Relaxed crystal structures

Cs2LiBiBr6 (Fm-3m), relaxed in r2SCAN+rVV10:
{"group": "Fm-3m", "cell": {"a": 11.072}, "sites": [["Cs", "8c", 0.25, 0.25, 0.25], ["Bi", "4a", 0, 0, 0], ["Li", "4b", 0.5, 0.5, 0.5], ["Br", "24e", 0.2562, 0, 0]]}

Cs2TlBiBr6 (P21/c), relaxed in r2SCAN+rVV10:
{"group": "P2_1/n", "cell": {"a": 7.77, "b": 8.657, "c": 11.81, "beta": 90.63}, "sites": [["Cs", "4e", 0.5357, 0.9179, 0.2535], ["Bi", "2a", 0, 0, 0], ["Tl", "2d", 0, 0, 0.5], ["Br", "4e", 0.0736, 0.0096, 0.2374], ["Br", "4e", 0.6913, 0.1731, 0.0367], ["Br", "4e", 0.1704, 0.2886, 0.9634]]}

Cs2LiBiBr6 (P-3m1), relaxed in r2SCAN+rVV10:
{"group": "P-3m1", "cell": {"a": 7.695, "c": 6.661}, "sites": [["Cs", "2d", "1/3", "2/3", 0.7563], ["Bi", "1a", 0, 0, 0], ["Li", "1b", 0, 0, 0.5], ["Br", "6i", 0.1695, 0.8305, 0.2595]]}

Cs2NaBiBr6 (P-3m1), relaxed in r2SCAN+rVV10:
{"group": "P-3m1", "cell": {"a": 7.758, "c": 6.872}, "sites": [["Cs", "2d", "1/3", "2/3", 0.7609], ["Bi", "1a", 0, 0, 0], ["Na", "1b", 0, 0, 0.5], ["Br", "6i", 0.1722, 0.8278, 0.2441]]}

YBiBr6 (R3), relaxed in r2SCAN+rVV10:
{"group": "R3", "cell": {"a": 7.112, "c": 18.99}, "sites": [["Bi", "3a", 0, 0, 0.1667], ["Y", "3a", 0, 0, 0.8341], ["Br", "9b", 0.3425, 0.3277, 0.0825], ["Br", "9b", 0.3396, 0.0148, 0.252]]}

BiScBr6 (R3), relaxed in r2SCAN+rVV10:
{"group": "R3", "cell": {"a": 6.938, "c": 18.748}, "sites": [["Bi", "3a", 0, 0, 0.1667], ["Sc", "3a", 0, 0, 0.8344], ["Br", "9b", 0.3591, 0.3376, 0.0847], ["Br", "9b", 0.3542, 0.0257, 0.2513]]}

YBiBr6 (P312), relaxed in r2SCAN:
{"group": "P312", "cell": {"a": 7.217, "c": 6.697}, "sites": [["Bi", "1a", 0, 0, 0], ["Y", "1e", "2/3", "1/3", 0], ["Br", "6l", 0.3408, 0.0227, 0.241]]}
